Relaxed structures from a DFT study of the gas-phase reaction C6H5NH2 + Si(OH)(OSiH3)3 → H2O + Si(OSiH3)3(NHC6H5); second reactant: a molecular model of a lone silanol, surface modeled: silica

They can include metastable forms and fragments. Learned potentials proposed many of the starting structures.

The reactants' complex (6 C, 17 H, 1 N, 4 O and 4 Si atoms, singlet), relaxed in ωB97X-D3(BJ):
32
pbc="F F F"
N -1.457 -0.607 1.366
H -1.785 0.322 1.593
H -1.587 -1.255 2.128
C -1.84 -1.091 0.108
C -1.698 -2.452 -0.199
H -1.34 -3.143 0.57
C -1.991 -2.919 -1.479
H -1.869 -3.983 -1.703
C -2.431 -2.043 -2.474
H -2.656 -2.411 -3.478
C -2.583 -0.689 -2.165
H -2.93 0.011 -2.931
C -2.296 -0.213 -0.887
H -2.409 0.849 -0.654
O -0.63 2.235 1.597
H -0.618 3.131 1.945
Si 0.769 1.738 0.901
O 0.428 1.191 -0.573
Si 0.905 0.299 -1.864
H 0.573 -1.131 -1.686
H 2.379 0.439 -2.019
H 0.238 0.839 -3.072
O 1.523 0.607 1.782
Si 1.574 -1.013 2.042
H 1.202 -1.777 0.828
H 0.711 -1.399 3.186
H 2.98 -1.335 2.4
O 1.765 3.026 0.834
Si 3.401 3.155 0.953
H 4.06 2.061 0.195
H 3.794 4.466 0.381
H 3.82 3.09 2.375
